Relaxed structures: RbO3

In RbO3, every Rb atom was replaced by Na, K or Cs. Each began in the structure of RbO3, and the atoms and the lattice relaxed within its symmetry.

RbO3 (P21), relaxed in PBEsol (our DFT code):
{"group": "P2_1", "cell": {"a": 4.421, "b": 5.584, "c": 5.643, "beta": 98.8}, "sites": [["O", "2a", 0.2185, 0.0014, 0.3309], ["O", "2a", 0.4824, 0.6713, 0.9096], ["O", "2a", 0.4926, 0.5365, 0.7147], ["Rb", "2a", 0.0504, 0.5057, 0.2284]]}

RbO3 (P21), relaxed in r2SCAN+rVV10 (our DFT code):
{"group": "P2_1", "cell": {"a": 4.206, "b": 5.32, "c": 5.868, "beta": 99.61}, "sites": [["O", "2a", 0.2954, 0.0096, 0.378], ["O", "2a", 0.4347, 0.5241, 0.7184], ["O", "2a", 0.473, 0.6639, 0.9109], ["Rb", "2a", 0.0606, 0.5173, 0.244]]}

RbO3 (P21), relaxed in HSE12 (our DFT code) (doubtful: it relaxed to a cell whose proportions differ from the given one's by over 8%):
{"group": "P2_1", "cell": {"a": 4.521, "b": 5.54, "c": 5.741, "beta": 97.05}, "sites": [["O", "2a", 0.2197, 0.006, 0.3229], ["O", "2a", 0.4816, 0.6632, 0.9107], ["O", "2a", 0.4994, 0.036, 0.2785], ["Rb", "2a", 0.0373, 0.5097, 0.2298]]}

RbO3 (P21), relaxed in HSE06 (our DFT code) (doubtful: it relaxed to a cell whose proportions differ from the given one's by over 8%):
{"group": "P2_1", "cell": {"a": 4.526, "b": 5.606, "c": 5.739, "beta": 97.38}, "sites": [["O", "2a", 0.2181, 0.0051, 0.3238], ["O", "2a", 0.4827, 0.665, 0.9086], ["O", "2a", 0.4986, 0.0357, 0.2801], ["Rb", "2a", 0.041, 0.509, 0.2295]]}

RbO3 (P21), relaxed in LDA (CP2K):
{"group": "P2_1", "cell": {"a": 4.132, "b": 5.285, "c": 5.738, "beta": 100.1}, "sites": [["O", "2a", 0.2828, 0.0065, 0.3741], ["O", "2a", 0.4392, 0.5235, 0.7185], ["O", "2a", 0.4726, 0.6696, 0.9123], ["Rb", "2a", 0.0622, 0.5154, 0.2422]]}

NaO3 (P21), relaxed in PBEsol (our DFT code):
{"group": "P2_1", "cell": {"a": 4.416, "b": 4.159, "c": 6.115, "beta": 106.98}, "sites": [["Na", "2a", 0.1534, 0.9779, 0.7659], ["O", "2a", 0.112, 0.9742, 0.3604], ["O", "2a", 0.3259, 0.2582, 0.1324], ["O", "2a", 0.3584, 0.0046, 0.2756]]}

NaO3 (P21), relaxed in r2SCAN+rVV10 (our DFT code):
{"group": "P2_1", "cell": {"a": 4.294, "b": 4.002, "c": 6.143, "beta": 108.07}, "sites": [["Na", "2a", 0.1509, 0.9824, 0.7649], ["O", "2a", 0.1349, 0.9766, 0.3749], ["O", "2a", 0.3207, 0.2568, 0.1266], ["O", "2a", 0.3717, 0.9991, 0.2759]]}

NaO3 (P21), relaxed in HSE06 (our DFT code) (doubtful: it relaxed to a cell whose proportions differ from the given one's by over 8%):
{"group": "P2_1", "cell": {"a": 4.453, "b": 4.393, "c": 5.821, "beta": 107.61}, "sites": [["Na", "2a", 0.1551, 0.9678, 0.7641], ["O", "2a", 0.0761, 0.9595, 0.3236], ["O", "2a", 0.3216, 0.2762, 0.1484], ["O", "2a", 0.3337, 0.0114, 0.2618]]}

KO3 (P21), relaxed in PBEsol (our DFT code) (doubtful: two programs disagree under PBEsol):
{"group": "P2_1", "cell": {"a": 4.324, "b": 5.301, "c": 5.397, "beta": 97.92}, "sites": [["K", "2a", 0.041, 0.5046, 0.2219], ["O", "2a", 0.1932, 0.9993, 0.3309], ["O", "2a", 0.4851, 0.6766, 0.9096], ["O", "2a", 0.4938, 0.0343, 0.2917]]}

KO3 (P21), relaxed in r2SCAN+rVV10 (our DFT code):
{"group": "P2_1", "cell": {"a": 4.079, "b": 5.135, "c": 5.569, "beta": 100.44}, "sites": [["K", "2a", 0.0622, 0.513, 0.2377], ["O", "2a", 0.2683, 0.0059, 0.3751], ["O", "2a", 0.4432, 0.5244, 0.7112], ["O", "2a", 0.4725, 0.6717, 0.9121]]}

KO3 (P21), relaxed in HSE12 (our DFT code):
{"group": "P2_1", "cell": {"a": 4.413, "b": 5.254, "c": 5.469, "beta": 96.45}, "sites": [["K", "2a", 0.0293, 0.5086, 0.224], ["O", "2a", 0.1951, 0.0044, 0.3235], ["O", "2a", 0.4843, 0.6678, 0.9114], ["O", "2a", 0.4865, 0.0341, 0.2852]]}

KO3 (P21), relaxed in HSE06 (our DFT code):
{"group": "P2_1", "cell": {"a": 4.419, "b": 5.314, "c": 5.475, "beta": 96.58}, "sites": [["K", "2a", 0.0319, 0.5075, 0.2232], ["O", "2a", 0.1924, 0.0029, 0.3234], ["O", "2a", 0.4845, 0.0334, 0.2858], ["O", "2a", 0.4862, 0.6711, 0.9089]]}

KO3 (P21), relaxed in LDA (CP2K):
{"group": "P2_1", "cell": {"a": 4.049, "b": 5.094, "c": 5.375, "beta": 100.59}, "sites": [["K", "2a", 0.0575, 0.5083, 0.2315], ["O", "2a", 0.241, 0.0007, 0.3631], ["O", "2a", 0.4573, 0.5289, 0.7075], ["O", "2a", 0.475, 0.6769, 0.9154]]}

CsO3 (P21), relaxed in r2SCAN (our DFT code):
{"group": "P2_1", "cell": {"a": 4.45, "b": 5.76, "c": 6.232, "beta": 98.86}, "sites": [["Cs", "2a", 0.0604, 0.5146, 0.2482], ["O", "2a", 0.3012, 0.008, 0.3597], ["O", "2a", 0.4411, 0.5324, 0.728], ["O", "2a", 0.4778, 0.6598, 0.9103]]}

CsO3 (P21), relaxed in PBEsol (our DFT code) (doubtful: it relaxed to a cell whose proportions differ from the given one's by over 8%):
{"group": "P2_1", "cell": {"a": 4.56, "b": 5.934, "c": 5.931, "beta": 98.84}, "sites": [["Cs", "2a", 0.0573, 0.5058, 0.2348], ["O", "2a", 0.2326, 0.0014, 0.3225], ["O", "2a", 0.4837, 0.6682, 0.9083], ["O", "2a", 0.4897, 0.5396, 0.7229]]}

CsO3 (P21), relaxed in r2SCAN+rVV10 (our DFT code):
{"group": "P2_1", "cell": {"a": 4.375, "b": 5.548, "c": 6.254, "beta": 98.29}, "sites": [["Cs", "2a", 0.0552, 0.5195, 0.2501], ["O", "2a", 0.3196, 0.0114, 0.3746], ["O", "2a", 0.4269, 0.5308, 0.725], ["O", "2a", 0.4765, 0.6532, 0.9116]]}

CsO3 (P21), relaxed in HSE06 (our DFT code):
{"group": "P2_1", "cell": {"a": 4.65, "b": 5.939, "c": 6.107, "beta": 98.18}, "sites": [["Cs", "2a", 0.0534, 0.5103, 0.2383], ["O", "2a", 0.251, 0.0064, 0.3253], ["O", "2a", 0.4818, 0.6604, 0.9079], ["O", "2a", 0.4838, 0.5378, 0.7281]]}

CsO3 (P21), held on the lattice of RbO3, relaxed in r2SCAN (our DFT code):
{"group": "P2_1", "cell": {"a": 4.269, "b": 5.453, "c": 5.882, "beta": 99.74}, "sites": [["Cs", "2a", 0.0532, 0.5247, 0.2479], ["O", "2a", 0.3186, 0.0094, 0.3799], ["O", "2a", 0.4328, 0.511, 0.7341], ["O", "2a", 0.4689, 0.6698, 0.9097]]}

CsO3 (P21), held on the lattice of RbO3, relaxed in PBEsol (our DFT code):
{"group": "P2_1", "cell": {"a": 4.421, "b": 5.584, "c": 5.642, "beta": 98.79}, "sites": [["Cs", "2a", 0.0553, 0.5118, 0.2416], ["O", "2a", 0.2833, 0.9988, 0.3591], ["O", "2a", 0.4511, 0.5275, 0.7279], ["O", "2a", 0.475, 0.6768, 0.915]]}

CsO3 (P21), held on the lattice of RbO3, relaxed in r2SCAN+rVV10 (our DFT code):
{"group": "P2_1", "cell": {"a": 4.206, "b": 5.319, "c": 5.87, "beta": 99.6}, "sites": [["Cs", "2a", 0.0513, 0.5275, 0.247], ["O", "2a", 0.3247, 0.012, 0.388], ["O", "2a", 0.4279, 0.5081, 0.7313], ["O", "2a", 0.4686, 0.6673, 0.9099]]}

CsO3 (P21), held on the lattice of RbO3, relaxed in HSE06 (our DFT code) (doubtful: it relaxed to a cell whose proportions differ from the given one's by over 8%):
{"group": "P2_1", "cell": {"a": 4.529, "b": 5.618, "c": 5.722, "beta": 97.52}, "sites": [["Cs", "2a", 0.0516, 0.5122, 0.2431], ["O", "2a", 0.2893, 0.0007, 0.3545], ["O", "2a", 0.4528, 0.5321, 0.7284], ["O", "2a", 0.4739, 0.6699, 0.9152]]}
